Relaxed point defects in BaCaSi (Pnma)

Each is one defect in a periodic cell, named by the atoms that it adds and removes. Nearby atoms may have rearranged, and its site needn't be the most stable one. Unless it was free, the lattice is the bulk crystal's, which may come from another functional.

One interstitial N atom (Ba16Ca16NSi16, charge -3), loosely relaxed in r2SCAN:
49
Lattice="-8.5739 0 9.1151 -8.5739 0 -9.1151 -8.5739 -10.1513 0" pbc="T T T"
Ca -14.111 -6.39 -8.428
Ba -16.922 -9.19 -7.535
Ba -12.662 -3.786 -6.197
Si -15.254 -6.336 -5.522
Ca -9.715 -1.262 -5.258
Si -6.561 -1.266 -5.198
Ca -15.949 -3.84 -3.884
Ca -15.889 -8.876 -3.827
Ca -7.319 -3.816 -3.834
Si -18.995 -8.908 -3.601
Si -10.417 -3.779 -3.599
Ba -13.034 -6.347 -2.982
Ba -13.082 -1.276 -2.984
Ba -4.437 -1.272 -2.724
Ba -8.789 -1.274 -1.666
Ba -8.772 -6.376 -1.603
Ba -17.351 -6.3 -1.601
Si -23.194 -8.754 -1.136
Si -14.628 -3.91 -1.13
Si -14.766 -8.845 -0.908
Si -6.203 -3.835 -0.916
Ca -20.239 -8.89 -0.706
Ca -11.661 -3.797 -0.697
Ca -11.677 -8.87 -0.639
Ca -14.264 -1.266 0.623
Ca -14.108 -6.298 0.693
N -16.444 -1.26 0.708
Ca -5.686 -1.27 0.738
Si -11.027 -6.33 0.949
Si -19.594 -6.363 0.953
Si -10.959 -1.273 0.988
Si -2.715 -1.277 1.046
Ba -16.981 -8.854 1.637
Ba -8.411 -3.839 1.63
Ba -16.932 -3.493 1.566
Ba -12.662 -8.907 2.911
Ba -21.238 -8.931 2.952
Ba -12.665 -3.744 2.964
Si -15.26 -6.343 3.589
Si -6.768 -1.267 3.614
Ca -9.736 -6.441 3.791
Ca -18.316 -6.243 3.786
Ca -9.8 -1.263 3.954
Ca -15.933 -8.854 5.22
Si -19.026 -8.805 5.506
Si -10.458 -3.888 5.518
Ba -13.032 -6.344 6.124
Ba -8.658 -1.268 7.513
Ca -11.675 -3.814 8.47

One interstitial N atom (Ba16Ca16NSi16, charge +1), loosely relaxed in r2SCAN:
49
Lattice="-8.5739 0 9.1151 -8.5739 0 -9.1151 -8.5739 -10.1513 0" pbc="T T T"
Ca -14.084 -6.36 -8.401
Ba -16.902 -8.919 -7.495
Ba -12.644 -3.815 -6.168
Si -15.296 -6.344 -5.521
Si -6.73 -1.272 -5.51
Ca -9.807 -1.302 -5.266
Ca -15.937 -8.898 -3.851
Ca -15.881 -3.793 -3.874
Ca -7.388 -3.817 -3.827
Si -19.033 -8.914 -3.569
Si -10.493 -3.829 -3.517
Ba -13.046 -6.438 -2.979
Ba -13.064 -1.172 -2.993
Ba -4.526 -1.282 -2.895
Ba -17.443 -6.422 -1.646
Ba -8.846 -6.332 -1.572
Ba -8.849 -1.273 -1.582
Si -14.775 -3.846 -1.079
Si -23.302 -8.921 -0.969
Si -14.739 -8.878 -0.978
Si -6.149 -3.822 -0.951
Ca -20.236 -8.895 -0.636
Ca -11.682 -8.87 -0.644
Ca -11.744 -3.79 -0.529
N -13.98 -3.797 0.497
Ca -14.06 -6.232 0.728
Ca -14.037 -1.4 0.708
Ca -5.517 -1.277 0.711
Si -19.575 -6.361 0.999
Si -10.999 -6.367 1.009
Si -2.442 -1.255 0.999
Si -10.965 -1.243 1.014
Ba -16.906 -8.871 1.614
Ba -16.776 -3.825 1.599
Ba -8.354 -3.796 1.631
Ba -21.221 -8.941 2.949
Ba -12.645 -8.863 2.944
Ba -12.719 -3.832 2.953
Si -15.307 -6.332 3.62
Si -6.717 -1.249 3.591
Ca -18.384 -6.348 3.866
Ca -9.801 -6.336 3.869
Ca -9.788 -1.286 3.879
Ca -15.947 -8.868 5.274
Si -19.037 -8.882 5.563
Si -10.391 -3.808 5.616
Ba -13.092 -6.337 6.225
Ba -8.875 -1.197 7.483
Ca -11.609 -3.812 8.491

One interstitial N atom (Ba16Ca16NSi16, atomic moments summing to 0.4 μB), loosely relaxed in r2SCAN:
49
Lattice="-8.5739 0 9.1151 -8.5739 0 -9.1151 -8.5739 -10.1513 0" pbc="T T T"
Ca -14.075 -6.357 -8.402
Ba -16.906 -8.909 -7.485
Ba -12.632 -3.81 -6.173
Si -15.291 -6.339 -5.52
Si -6.73 -1.277 -5.499
Ca -9.798 -1.29 -5.255
Ca -15.956 -8.895 -3.846
Ca -15.909 -3.799 -3.849
Ca -7.407 -3.819 -3.815
Si -19.047 -8.904 -3.57
Si -10.5 -3.822 -3.526
Ba -13.056 -6.441 -2.993
Ba -13.059 -1.171 -3.008
Ba -4.531 -1.29 -2.907
Ba -17.428 -6.436 -1.632
Ba -8.838 -6.332 -1.572
Ba -8.842 -1.278 -1.589
Si -14.78 -3.833 -1.062
Si -23.316 -8.906 -0.961
Si -14.736 -8.876 -0.967
Si -6.155 -3.816 -0.948
Ca -11.68 -8.873 -0.653
Ca -20.253 -8.895 -0.648
Ca -11.749 -3.802 -0.525
N -13.969 -3.806 0.516
Ca -14.052 -6.223 0.707
Ca -14.047 -1.407 0.701
Ca -5.504 -1.277 0.71
Si -19.57 -6.36 1.003
Si -10.977 -6.38 1.012
Si -2.431 -1.272 0.999
Si -10.966 -1.243 1.005
Ba -16.905 -8.872 1.621
Ba -16.773 -3.83 1.606
Ba -8.351 -3.805 1.625
Ba -21.219 -8.941 2.94
Ba -12.637 -8.846 2.932
Ba -12.726 -3.808 2.947
Si -15.304 -6.339 3.615
Si -6.716 -1.26 3.593
Ca -18.371 -6.345 3.871
Ca -9.789 -6.328 3.882
Ca -9.789 -1.29 3.883
Ca -15.956 -8.875 5.271
Si -19.041 -8.891 5.55
Si -10.395 -3.815 5.612
Ba -13.097 -6.338 6.205
Ba -8.857 -1.19 7.502
Ca -11.621 -3.813 8.478

One interstitial N atom (Ba32Ca32NSi32, charge -1), relaxed in r2SCAN:
97
Lattice="8.5739 -10.1513 9.1151 -8.5739 -10.1513 9.1151 8.5739 -10.1513 -9.1151" pbc="T T T"
Ca 7.336 -11.421 -5.235
Ca 9.78 -13.964 -3.858
Si 6.693 -13.97 -3.577
Si 6.702 -8.88 -3.583
Ba 4.058 -16.503 -2.925
Ba 12.633 -16.486 -2.92
Ba 4.053 -11.416 -2.937
Ba 4.054 -6.345 -2.934
Ba 8.332 -16.497 -1.588
Ba 8.306 -11.464 -1.617
Si 10.991 -13.941 -0.961
Si 2.436 -8.882 -0.962
Si 2.411 -19.032 -0.947
Si 11.002 -19.033 -0.946
Si 2.419 -13.956 -0.95
Si 2.42 -3.806 -0.949
Ca 5.497 -19.033 -0.66
Ca 14.078 -19.032 -0.674
Ca 5.492 -13.966 -0.673
Ca 5.549 -8.879 -0.663
Ca 3.056 -16.494 0.708
Ca 11.636 -16.489 0.701
Ca 3.059 -11.411 0.702
Ca 3.057 -6.351 0.699
Si 6.136 -16.493 0.995
Si 6.144 -11.428 0.988
Ba 8.793 -19.032 1.625
Ba 0.217 -13.943 1.63
Ba 8.831 -13.924 1.634
Ba 0.216 -8.881 1.612
Ba 0.215 -3.819 1.627
Ba 0.227 -19.033 1.656
Ba 4.521 -13.938 2.944
Ba 4.507 -19.033 2.982
Ba 13.078 -19.033 2.961
Ba 4.523 -8.882 2.954
Si 1.836 -21.57 3.591
Si 10.431 -21.57 3.593
Si 1.838 -16.497 3.591
Si 10.432 -16.494 3.591
Si 1.864 -11.417 3.603
Si 1.863 -6.345 3.602
Ca 7.358 -21.576 3.874
Ca -1.233 -16.491 3.879
Ca 7.358 -16.489 3.873
Ca -1.227 -11.394 3.894
Ca 7.359 -11.398 3.874
Ca -1.229 -6.37 3.893
Ca 9.781 -24.096 5.28
Ca 1.23 -19.033 5.321
Ca 9.793 -19.03 5.256
Ca 1.206 -13.953 5.257
Ca 9.781 -13.971 5.281
Ca 1.228 -8.879 5.27
Si 6.702 -24.115 5.543
Si -1.88 -13.945 5.539
Si 6.702 -13.95 5.543
Si 6.711 -19.033 5.556
Si -1.831 -8.882 5.601
Si 6.697 -8.882 5.557
Ba 4.06 -21.608 6.105
Ba 4.061 -16.455 6.106
Ba -4.517 -11.41 6.189
Ba 4.058 -11.426 6.196
Ba 8.334 -26.632 7.523
Ba 8.3 -21.534 7.51
Ba -0.266 -16.451 7.5
Ba 8.3 -16.53 7.511
Ba -0.24 -11.418 7.527
Ba 8.334 -11.436 7.523
Si 2.352 -19.032 8.042
Si 2.417 -13.971 8.156
Ca 5.484 -24.092 8.447
Ca 5.483 -13.972 8.448
Ca -3.081 -13.948 8.441
Ca 5.333 -19.034 8.558
N 3.176 -19.038 9.668
Ca 3.091 -21.42 9.813
Ca 3.09 -16.647 9.814
Ca -5.516 -11.418 9.824
Ca 3.064 -11.424 9.821
Si 6.136 -26.647 10.1
Si 6.192 -21.608 10.114
Si -2.432 -16.484 10.104
Si 6.188 -16.459 10.114
Si -2.437 -11.422 10.11
Si 6.136 -11.418 10.099
Ba 0.432 -19.034 10.715
Ba 0.259 -13.986 10.751
Ba 4.422 -19.036 12.039
Ba 4.497 -24.08 12.056
Ba -4.051 -13.978 12.059
Ba 4.494 -13.985 12.056
Si 1.849 -21.591 12.75
Si 1.85 -16.474 12.749
Ca -1.215 -16.514 12.988
Ca 1.195 -19.031 14.397

One interstitial B atom (BBa16Ca16Si16, charge +3), relaxed in r2SCAN:
49
Lattice="-8.5739 0 9.1151 -8.5739 0 -9.1151 -8.5739 -10.1513 0" pbc="T T T"
Ca -14.051 -6.357 -8.399
Ba -16.841 -8.971 -7.471
Ba -12.627 -3.81 -6.182
Si -6.69 -1.242 -5.567
Si -15.315 -6.31 -5.547
Ca -9.777 -1.224 -5.237
Ca -15.892 -8.823 -3.913
Ca -15.907 -3.842 -3.857
Ca -7.372 -3.78 -3.829
Si -10.396 -3.783 -3.72
Si -19.01 -8.846 -3.608
Ba -4.532 -1.299 -2.953
Ba -13.034 -1.207 -2.988
Ba -12.966 -6.363 -2.893
Ba -17.44 -6.423 -1.651
Ba -8.687 -6.38 -1.652
Ba -8.632 -1.107 -1.653
Si -14.803 -8.953 -0.968
Si -23.295 -8.938 -0.961
Si -6.182 -3.805 -0.941
Ca -11.139 -3.439 -0.888
Ca -20.219 -8.873 -0.68
Ca -11.757 -8.916 -0.692
Si -14.278 -4.045 -0.656
B -12.824 -5.097 0.029
Ca -5.497 -1.265 0.725
Ca -13.95 -1.218 0.737
Si -11.374 -6.122 0.753
Ca -14.561 -6.703 0.945
Si -19.524 -6.335 0.982
Si -10.905 -1.182 1.009
Si -2.419 -1.207 1
Ba -17.075 -9.033 1.698
Ba -17.015 -3.762 1.686
Ba -8.268 -3.704 1.683
Ba -12.741 -3.772 2.931
Ba -12.67 -8.94 3.043
Ba -21.181 -8.846 2.99
Si -6.699 -1.302 3.656
Si -15.319 -6.354 3.767
Ca -18.342 -6.356 3.877
Ca -9.806 -6.299 3.901
Ca -9.821 -1.317 3.946
Ca -15.928 -8.921 5.272
Si -19.02 -8.9 5.608
Si -10.392 -3.824 5.592
Ba -13.077 -6.33 6.22
Ba -8.882 -1.164 7.509
Ca -11.655 -3.786 8.439

One interstitial B atom (BBa16Ca16Si16, charge +1, atomic moments summing to 0.7 μB), relaxed in r2SCAN:
49
Lattice="-8.5739 0 9.1151 -8.5739 0 -9.1151 -8.5739 -10.1513 0" pbc="T T T"
Ca -14.022 -6.293 -8.487
Si -10.512 -1.282 -7.915
Ba -16.908 -8.591 -7.598
B -8.628 -1.268 -7.197
Ba -12.601 -3.86 -6.112
Si -7.134 -1.259 -5.843
Si -15.248 -6.303 -5.559
Ca -9.969 -1.266 -4.954
Ca -16.005 -8.865 -3.932
Ca -15.927 -3.818 -3.887
Ca -7.439 -3.825 -3.946
Si -19.011 -8.807 -3.512
Si -10.439 -3.882 -3.509
Ba -4.66 -1.29 -3.267
Ba -13.08 -6.376 -2.957
Ba -13.137 -1.272 -2.917
Ba -17.395 -6.37 -1.634
Ba -8.799 -6.317 -1.626
Ba -8.776 -1.267 -1.488
Si -14.626 -8.988 -1.038
Si -23.276 -8.83 -1.046
Si -14.701 -3.842 -1.047
Si -6.061 -3.698 -1.038
Ca -11.56 -8.91 -0.761
Ca -20.248 -8.886 -0.7
Ca -11.67 -3.794 -0.706
Ca -14.03 -6.409 0.623
Ca -14.223 -1.262 0.636
Ca -5.339 -1.269 0.692
Si -19.56 -6.351 0.966
Si -10.992 -6.348 0.958
Si -11.065 -1.269 1.022
Ba -16.893 -4.1 1.514
Ba -16.876 -8.907 1.602
Ba -8.295 -3.773 1.593
Ba -12.602 -3.871 2.832
Ba -21.173 -8.822 2.857
Ba -12.589 -8.82 2.994
Si -6.642 -1.259 3.522
Si -15.246 -6.37 3.551
Ca -18.351 -6.383 3.884
Ca -9.776 -6.294 3.881
Ca -9.767 -1.262 3.88
Ca -15.924 -8.871 5.229
Si -19.014 -8.9 5.509
Si -10.45 -3.781 5.509
Ba -13.083 -6.303 6.149
Ba -8.681 -1.264 7.538
Ca -11.57 -3.784 8.375

One interstitial B atom (BBa16Ca16Si16, charge -1, atomic moments summing to 0.7 μB), loosely relaxed in r2SCAN:
49
Lattice="-8.5739 0 9.1151 -8.5739 0 -9.1151 -8.5739 -10.1513 0" pbc="T T T"
Ca -14.065 -6.362 -8.402
Ba -16.93 -8.908 -7.499
Ba -12.637 -3.809 -6.122
Si -15.306 -6.368 -5.566
Si -6.735 -1.238 -5.43
Ca -9.787 -1.28 -5.218
Ca -16.009 -3.815 -4.024
Ca -15.961 -8.858 -3.839
Ca -7.376 -3.817 -3.797
Si -19.045 -8.891 -3.566
Si -10.442 -3.821 -3.517
Ba -13.115 -6.321 -2.926
Ba -13.117 -1.323 -2.878
Ba -4.52 -1.278 -2.908
Ba -8.82 -6.387 -1.587
Ba -17.404 -6.346 -1.624
Ba -8.813 -1.237 -1.602
Si -14.925 -3.883 -1.332
Si -23.296 -8.911 -0.955
Si -14.719 -8.878 -0.966
Si -6.137 -3.813 -0.952
Ca -20.221 -8.874 -0.662
Ca -11.652 -8.889 -0.674
Ca -11.659 -3.816 -0.551
B -14.115 -3.769 0.383
Ca -5.495 -1.284 0.711
Ca -14.026 -6.362 0.768
Ca -14.021 -1.213 0.836
Si -10.948 -6.416 0.999
Si -19.564 -6.347 1.022
Si -2.421 -1.281 1.008
Si -10.943 -1.207 0.991
Ba -16.906 -8.867 1.616
Ba -8.353 -3.821 1.574
Ba -16.813 -3.792 1.662
Ba -21.185 -8.863 2.995
Ba -12.63 -8.905 2.976
Ba -12.726 -3.8 3.009
Si -6.713 -1.243 3.57
Si -15.294 -6.368 3.659
Ca -18.343 -6.343 3.901
Ca -9.82 -6.34 3.859
Ca -9.805 -1.283 3.86
Ca -15.942 -8.91 5.285
Si -19.02 -8.904 5.553
Si -10.444 -3.818 5.577
Ba -13.084 -6.347 6.195
Ba -8.814 -1.301 7.497
Ca -11.62 -3.812 8.472

One interstitial B atom (BBa16Ca16Si16, atomic moments summing to 0.4 μB), loosely relaxed in r2SCAN:
49
Lattice="-8.5739 0 9.1151 -8.5739 0 -9.1151 -8.5739 -10.1513 0" pbc="T T T"
Ca -14.02 -6.281 -8.476
Si -10.542 -1.275 -7.884
Ba -16.889 -8.612 -7.628
B -8.561 -1.267 -7.306
Ba -12.577 -3.831 -6.109
Si -7.157 -1.266 -5.807
Si -15.248 -6.305 -5.556
Ca -9.943 -1.265 -4.991
Ca -7.441 -3.804 -3.957
Ca -16.008 -8.888 -3.948
Ca -15.937 -3.813 -3.88
Si -19.016 -8.808 -3.511
Si -10.445 -3.879 -3.504
Ba -4.705 -1.285 -3.269
Ba -13.083 -6.383 -2.949
Ba -13.129 -1.273 -2.922
Ba -17.394 -6.38 -1.632
Ba -8.802 -6.292 -1.626
Ba -8.76 -1.266 -1.492
Si -23.261 -8.816 -1.054
Si -14.685 -3.854 -1.063
Si -14.631 -8.993 -1.032
Si -6.068 -3.699 -1.031
Ca -11.564 -8.929 -0.756
Ca -20.249 -8.891 -0.699
Ca -11.671 -3.792 -0.694
Ca -14.028 -6.415 0.63
Ca -14.297 -1.262 0.671
Ca -5.299 -1.268 0.707
Si -19.562 -6.347 0.965
Si -10.994 -6.349 0.957
Si -11.066 -1.266 1.031
Ba -16.881 -4.07 1.474
Ba -16.882 -8.921 1.593
Ba -8.302 -3.759 1.597
Ba -12.604 -3.86 2.833
Ba -21.178 -8.833 2.853
Ba -12.566 -8.845 2.997
Si -6.662 -1.265 3.529
Si -15.253 -6.374 3.55
Ca -18.343 -6.364 3.875
Ca -9.769 -6.308 3.87
Ca -9.772 -1.266 3.909
Ca -15.929 -8.879 5.236
Si -19.016 -8.888 5.509
Si -10.459 -3.8 5.503
Ba -13.085 -6.31 6.151
Ba -8.667 -1.27 7.607
Ca -11.571 -3.764 8.371

One interstitial B atom (BBa16Ca16Si16, charge +2, atomic moments summing to 0.3 μB), relaxed in r2SCAN:
49
Lattice="-8.5739 0 9.1151 -8.5739 0 -9.1151 -8.5739 -10.1513 0" pbc="T T T"
Ca -14.017 -6.278 -8.502
Si -10.512 -1.273 -7.91
Ba -16.878 -8.53 -7.605
B -8.646 -1.27 -7.22
Ba -12.611 -3.877 -6.092
Si -7.176 -1.269 -5.869
Si -15.245 -6.327 -5.572
Ca -9.99 -1.272 -4.947
Ca -16.023 -8.873 -3.924
Ca -15.923 -3.819 -3.885
Ca -7.444 -3.811 -3.918
Si -19.014 -8.811 -3.512
Si -10.44 -3.883 -3.503
Ba -4.607 -1.269 -3.241
Ba -13.084 -6.38 -2.961
Ba -13.142 -1.267 -2.914
Ba -17.394 -6.381 -1.648
Ba -8.811 -6.318 -1.631
Ba -8.789 -1.265 -1.485
Si -14.621 -8.995 -1.042
Si -23.27 -8.826 -1.042
Si -14.703 -3.855 -1.043
Si -6.055 -3.692 -1.042
Ca -11.552 -8.911 -0.762
Ca -20.244 -8.878 -0.704
Ca -11.67 -3.799 -0.706
Ca -14.027 -6.415 0.613
Ca -14.217 -1.264 0.624
Ca -5.386 -1.277 0.685
Si -10.992 -6.366 0.961
Si -19.555 -6.321 0.962
Si -11.071 -1.268 1.032
Ba -16.866 -4.154 1.517
Ba -16.867 -8.927 1.609
Ba -8.295 -3.759 1.598
Ba -21.147 -8.8 2.836
Ba -12.586 -3.876 2.825
Ba -12.6 -8.811 3.011
Si -15.254 -6.353 3.549
Si -6.648 -1.265 3.528
Ca -18.356 -6.38 3.889
Ca -9.784 -6.294 3.887
Ca -9.77 -1.264 3.892
Ca -15.92 -8.869 5.24
Si -19.015 -8.904 5.514
Si -10.451 -3.782 5.507
Ba -13.085 -6.3 6.146
Ba -8.657 -1.269 7.538
Ca -11.564 -3.782 8.359

One interstitial Fe atom (Ba16Ca16FeSi16, charge +2, atomic moments summing to 3.1 μB), loosely relaxed in r2SCAN:
49
Lattice="-8.5739 0 9.1151 -8.5739 0 -9.1151 -8.5739 -10.1513 0" pbc="T T T"
Ca -14.031 -6.285 -8.476
Ba -16.912 -8.491 -7.551
Fe -8.585 -1.296 -7.358
Ba -12.598 -3.842 -6.133
Si -6.872 -1.27 -5.682
Si -15.256 -6.293 -5.558
Ca -9.931 -1.267 -5.026
Ca -15.976 -8.868 -3.93
Ca -15.907 -3.8 -3.891
Ca -7.4 -3.819 -3.927
Si -19.011 -8.824 -3.531
Si -10.445 -3.866 -3.525
Ba -4.551 -1.273 -3.069
Ba -13.073 -6.373 -2.955
Ba -13.107 -1.27 -2.924
Ba -17.373 -6.375 -1.657
Ba -8.8 -6.3 -1.65
Ba -8.789 -1.264 -1.548
Si -14.668 -8.935 -1.046
Si -23.275 -8.828 -1.027
Si -14.695 -3.859 -1.035
Si -6.097 -3.746 -1.041
Ca -20.224 -8.891 -0.695
Ca -11.576 -8.89 -0.723
Ca -11.65 -3.795 -0.688
Ca -14.02 -6.405 0.639
Ca -14.171 -1.271 0.633
Ca -5.415 -1.265 0.667
Si -19.563 -6.359 0.962
Si -10.984 -6.329 0.966
Si -11.026 -1.268 1
Si -2.274 -1.268 1.036
Ba -16.877 -8.914 1.589
Ba -16.901 -4.207 1.558
Ba -8.311 -3.772 1.587
Ba -21.217 -8.879 2.867
Ba -12.637 -3.814 2.868
Ba -12.599 -8.833 2.979
Si -6.663 -1.26 3.54
Si -15.255 -6.384 3.558
Ca -18.382 -6.406 3.886
Ca -9.806 -6.274 3.886
Ca -9.773 -1.266 3.869
Ca -15.91 -8.882 5.23
Si -19.012 -8.904 5.518
Si -10.439 -3.782 5.52
Ba -13.078 -6.309 6.152
Ba -8.737 -1.263 7.452
Ca -11.58 -3.794 8.389

One interstitial Fe atom (Ba16Ca16FeSi16, charge +4, atomic moments summing to 2.3 μB), loosely relaxed in r2SCAN:
49
Lattice="-8.5739 0 9.1151 -8.5739 0 -9.1151 -8.5739 -10.1513 0" pbc="T T T"
Ca -14.114 -6.388 -8.4
Ba -16.908 -8.916 -7.417
Ba -12.704 -3.814 -6.259
Si -15.31 -6.287 -5.532
Si -6.724 -1.175 -5.407
Ca -9.803 -1.177 -5.257
Si -10.382 -3.81 -4.045
Ca -15.88 -8.701 -3.878
Ca -7.411 -3.817 -3.881
Ca -15.933 -3.82 -3.822
Si -19.02 -8.829 -3.557
Ba -4.508 -1.18 -2.861
Ba -12.931 -6.178 -2.784
Ba -12.96 -1.459 -2.8
Ba -8.506 -6.685 -1.723
Ba -8.508 -0.931 -1.748
Ba -17.437 -6.364 -1.551
Ca -10.162 -3.802 -1.269
Si -6.341 -3.811 -0.975
Si -23.299 -8.987 -0.917
Si -14.737 -8.788 -0.908
Si -14.499 -3.821 -0.79
Ca -20.247 -8.955 -0.673
Ca -11.689 -8.821 -0.657
Fe -12.406 -3.797 0.236
Si -11.228 -5.837 0.695
Si -11.205 -1.768 0.71
Ca -5.551 -1.255 0.715
Ca -14.224 -6.354 0.881
Ca -14.205 -1.277 0.876
Si -19.623 -6.428 0.974
Si -2.483 -1.204 0.968
Ba -16.936 -8.888 1.689
Ba -17.135 -3.817 1.7
Ba -8.332 -3.816 1.755
Ba -12.734 -8.993 3.035
Ba -21.284 -8.805 3.007
Ba -12.843 -3.823 3.316
Si -6.743 -1.336 3.592
Si -15.311 -6.457 3.712
Ca -18.375 -6.441 3.872
Ca -9.841 -6.3 3.926
Ca -9.854 -1.337 3.928
Ca -15.905 -9.084 5.248
Si -19.03 -8.958 5.568
Si -10.412 -3.823 5.643
Ba -13.09 -6.463 6.252
Ba -8.882 -1.262 7.545
Ca -11.757 -3.812 8.414

One interstitial Fe atom (Ba16Ca16FeSi16, atomic moments summing to 2.2 μB), loosely relaxed in r2SCAN:
49
Lattice="-8.5739 0 9.1151 -8.5739 0 -9.1151 -8.5739 -10.1513 0" pbc="T T T"
Ca -14.037 -6.308 -8.477
Ba -16.89 -8.593 -7.59
Fe -8.616 -1.288 -7.3
Ba -12.587 -3.828 -6.142
Si -15.254 -6.298 -5.559
Si -6.85 -1.268 -5.642
Ca -9.906 -1.265 -5.042
Ca -15.978 -8.878 -3.927
Ca -15.921 -3.804 -3.882
Ca -7.404 -3.817 -3.938
Si -19.012 -8.827 -3.525
Si -10.44 -3.865 -3.519
Ba -4.571 -1.276 -3.088
Ba -13.079 -6.359 -2.971
Ba -13.108 -1.275 -2.934
Ba -17.373 -6.372 -1.657
Ba -8.787 -6.316 -1.635
Ba -8.782 -1.265 -1.55
Si -23.254 -8.816 -1.056
Si -14.676 -3.852 -1.064
Si -14.684 -8.927 -1.028
Si -6.112 -3.749 -1.028
Ca -20.24 -8.884 -0.694
Ca -11.602 -8.896 -0.741
Ca -11.664 -3.798 -0.696
Ca -14.037 -6.382 0.634
Ca -14.224 -1.268 0.639
Ca -5.418 -1.27 0.67
Si -19.561 -6.348 0.96
Si -10.992 -6.343 0.964
Si -11.025 -1.271 1.003
Si -2.31 -1.271 1.047
Ba -16.871 -4.118 1.509
Ba -16.887 -8.921 1.595
Ba -8.313 -3.764 1.594
Ba -21.194 -8.882 2.881
Ba -12.626 -3.798 2.876
Ba -12.586 -8.852 2.969
Si -6.663 -1.26 3.541
Si -15.254 -6.383 3.557
Ca -18.354 -6.378 3.879
Ca -9.781 -6.295 3.873
Ca -9.76 -1.262 3.894
Ca -15.922 -8.88 5.239
Si -19.013 -8.889 5.51
Si -10.446 -3.797 5.51
Ba -13.081 -6.322 6.141
Ba -8.687 -1.259 7.529
Ca -11.606 -3.789 8.379

One interstitial Fe atom (Ba16Ca16FeSi16, charge -2, atomic moments summing to 2.1 μB), loosely relaxed in r2SCAN:
49
Lattice="-8.5739 0 9.1151 -8.5739 0 -9.1151 -8.5739 -10.1513 0" pbc="T T T"
Ca -14.011 -6.316 -8.458
Ba -16.87 -8.613 -7.609
Fe -8.662 -1.283 -7.344
Ba -12.586 -3.845 -6.125
Si -6.868 -1.285 -5.662
Si -15.281 -6.278 -5.569
Ca -9.879 -1.265 -5.081
Ca -15.946 -8.899 -3.923
Ca -15.913 -3.796 -3.874
Ca -7.396 -3.797 -3.932
Si -19.01 -8.831 -3.524
Si -10.423 -3.859 -3.522
Ba -4.607 -1.206 -3.148
Ba -13.091 -6.449 -3.002
Ba -13.081 -1.276 -2.952
Ba -17.367 -6.372 -1.655
Ba -8.79 -6.324 -1.618
Ba -8.752 -1.27 -1.541
Si -23.223 -8.807 -1.062
Si -14.656 -3.86 -1.071
Si -14.71 -8.906 -0.986
Si -6.13 -3.776 -1.02
Ca -20.223 -8.879 -0.669
Ca -11.625 -8.932 -0.742
Ca -11.659 -3.818 -0.711
Ca -14.244 -1.259 0.64
Ca -14.023 -6.38 0.651
Ca -5.412 -1.277 0.659
Si -19.551 -6.325 0.947
Si -10.993 -6.356 0.958
Si -11.021 -1.287 0.978
Si -2.371 -1.271 1.057
Ba -16.866 -4.092 1.488
Ba -16.909 -8.918 1.601
Ba -8.319 -3.768 1.589
Ba -12.618 -3.731 2.918
Ba -21.205 -8.907 2.98
Ba -12.583 -8.859 2.962
Si -6.687 -1.262 3.539
Si -15.265 -6.381 3.564
Ca -18.358 -6.366 3.867
Ca -9.785 -6.31 3.856
Ca -9.789 -1.259 3.905
Ca -15.895 -8.89 5.245
Si -18.961 -8.862 5.53
Si -10.422 -3.82 5.508
Ba -13.068 -6.307 6.126
Ba -8.704 -1.254 7.576
Ca -11.632 -3.744 8.361

One interstitial Fe atom (Ba16Ca16FeSi16, charge -1, atomic moments summing to 1.8 μB), loosely relaxed in r2SCAN:
49
Lattice="-8.5739 0 9.1151 -8.5739 0 -9.1151 -8.5739 -10.1513 0" pbc="T T T"
Ca -14.032 -6.311 -8.467
Ba -16.873 -8.619 -7.6
Fe -8.615 -1.281 -7.318
Ba -12.58 -3.819 -6.147
Si -6.839 -1.266 -5.648
Si -15.261 -6.297 -5.548
Ca -9.871 -1.27 -5.08
Ca -15.984 -8.905 -3.919
Ca -15.936 -3.783 -3.876
Ca -7.409 -3.796 -3.932
Si -19.013 -8.829 -3.528
Si -10.441 -3.867 -3.517
Ba -4.597 -1.261 -3.072
Ba -13.072 -6.366 -2.972
Ba -13.097 -1.281 -2.96
Ba -17.37 -6.361 -1.66
Ba -8.79 -6.332 -1.618
Ba -8.756 -1.274 -1.554
Si -23.239 -8.807 -1.062
Si -14.666 -3.861 -1.074
Si -14.689 -8.913 -1.019
Si -6.12 -3.761 -1.021
Ca -20.236 -8.89 -0.7
Ca -11.602 -8.915 -0.737
Ca -11.661 -3.796 -0.697
Ca -14.033 -6.378 0.649
Ca -14.24 -1.269 0.643
Ca -5.387 -1.274 0.675
Si -19.556 -6.344 0.945
Si -10.996 -6.345 0.958
Si -11.019 -1.271 1.002
Si -2.326 -1.274 1.065
Ba -16.87 -4.085 1.493
Ba -16.89 -8.926 1.6
Ba -8.315 -3.76 1.596
Ba -21.193 -8.881 2.878
Ba -12.628 -3.795 2.881
Ba -12.579 -8.868 2.963
Si -6.684 -1.258 3.532
Si -15.26 -6.384 3.569
Ca -18.355 -6.369 3.87
Ca -9.783 -6.307 3.858
Ca -9.767 -1.258 3.916
Ca -15.933 -8.895 5.246
Si -19.021 -8.866 5.505
Si -10.454 -3.813 5.504
Ba -13.072 -6.325 6.135
Ba -8.715 -1.255 7.569
Ca -11.611 -3.763 8.38
